Relaxed structures: La2RhSn4

Films of La2RhSn4 with (010) faces were cut to different thicknesses. Each has the bulk's composition, and bare surfaces. Indices refer to the conventional cell of the ordered crystal (Amm2). The in-plane lattice was held at the bulk's, and all atoms relaxed.

The (010) surface of La2RhSn4 (Amm2), 4.6 Å film, relaxed in PBEsol:
14
Lattice="17.4133 0 0 0 4.5469 0 0 0 15.2961" pbc="T T F"
Sn 1.693 0 6.106
La 9.145 0 6.058
La 4.242 2.273 6.129
Sn 11.37 2.273 6.403
Sn 17.286 2.273 7.056
Rh 12.378 0 7.392
Sn 6.29 0 7.523
Sn 14.997 0 7.773
Rh 3.672 0 7.904
Sn 8.579 2.273 8.24
Sn 2.663 2.273 8.893
La 0.438 0 9.239
Sn 10.4 0 9.19
La 12.949 2.273 9.167

The (010) surface of La2RhSn4 (Amm2), 4.6 Å film, relaxed in r2SCAN:
14
Lattice="17.8753 0 0 0 4.5824 0 0 0 15.2961" pbc="T T F"
Sn 1.767 0 5.976
La 4.3 2.291 6.013
La 9.358 0 6.194
Sn 11.666 2.291 6.478
Sn 0.014 2.291 6.896
Sn 6.379 0 7.442
Rh 12.699 0 7.478
Rh 3.762 0 7.818
Sn 15.317 0 7.855
Sn 8.952 2.291 8.4
Sn 2.729 2.291 8.818
La 0.421 0 9.102
Sn 10.705 0 9.32
La 13.238 2.291 9.283

The (010) surface of La2RhSn4 (Amm2), 6.9 Å film, relaxed in PBEsol (doubtful: the cell's symmetry or starting geometry may have kept it from a lower structure):
21
Lattice="17.4133 0 0 0 4.5469 0 0 0 17.5922" pbc="T T F"
Sn 11.304 2.273 6.216
Sn 14.976 0 6.251
Sn 17.017 2.273 6.288
Sn 2.05 0 6.355
La 8.897 0 6.508
Rh 12.463 0 6.75
La 4.634 2.273 6.975
Rh 3.449 0 8.796
Sn 6.248 0 8.796
Sn 10.965 0 8.796
La 17.166 0 8.796
Sn 1.922 2.273 8.796
Sn 8.541 2.273 8.796
La 13.651 2.273 8.796
La 4.634 2.273 10.617
Rh 12.463 0 10.842
La 8.897 0 11.084
Sn 2.05 0 11.237
Sn 14.976 0 11.341
Sn 17.017 2.273 11.304
Sn 11.304 2.273 11.376

The (010) surface of La2RhSn4 (Amm2), 9.2 Å film, relaxed in PBEsol:
28
Lattice="17.4133 0 0 0 4.5469 0 0 0 19.8884" pbc="T T F"
Sn 11.866 2.273 5.909
Sn 1.641 0 6.216
La 9.547 0 6.419
Sn 15.105 0 6.403
La 4.311 2.273 6.656
Rh 12.591 0 6.819
Sn 17.031 2.273 6.842
Sn 7.659 2.273 7.963
Rh 3.347 0 8.301
Sn 5.923 0 8.683
La 13.841 2.273 8.879
Sn 11.29 0 8.988
Sn 2.091 2.273 8.977
La 17.271 0 9.33
La 8.564 0 10.558
Sn 2.583 0 10.901
Sn 10.798 2.273 10.911
La 5.135 2.273 11.01
Sn 14.63 0 11.205
Rh 12.054 0 11.588
Sn 16.365 2.273 11.926
Sn 8.324 2.273 13.046
Rh 3.885 0 13.07
La 13.017 2.273 13.232
La 0.841 0 13.469
Sn 6.398 0 13.485
Sn 10.348 0 13.673
Sn 3.159 2.273 13.979

The (010) surface of La2RhSn4 (Amm2), 9.2 Å film, relaxed in r2SCAN:
28
Lattice="17.8753 0 0 0 4.5824 0 0 0 19.8884" pbc="T T F"
Sn 12.218 2.291 5.909
Sn 1.636 0 6.301
La 9.803 0 6.377
Sn 15.545 0 6.379
La 4.336 2.291 6.631
Rh 13.024 0 6.767
Sn 17.458 2.291 6.947
Sn 7.684 2.291 7.705
Rh 3.432 0 8.339
Sn 6.045 0 8.65
La 14.257 2.291 8.839
Sn 11.653 0 8.908
Sn 2.19 2.291 9.064
La 17.777 0 9.47
La 8.84 0 10.419
Sn 11.128 2.291 10.824
Sn 2.715 0 10.98
La 5.32 2.291 11.049
Sn 14.983 0 11.239
Rh 12.369 0 11.549
Sn 16.621 2.291 12.184
Sn 8.52 2.291 12.941
Rh 4.086 0 13.122
La 13.274 2.291 13.257
La 0.866 0 13.511
Sn 6.607 0 13.509
Sn 10.574 0 13.588
Sn 3.28 2.291 13.979
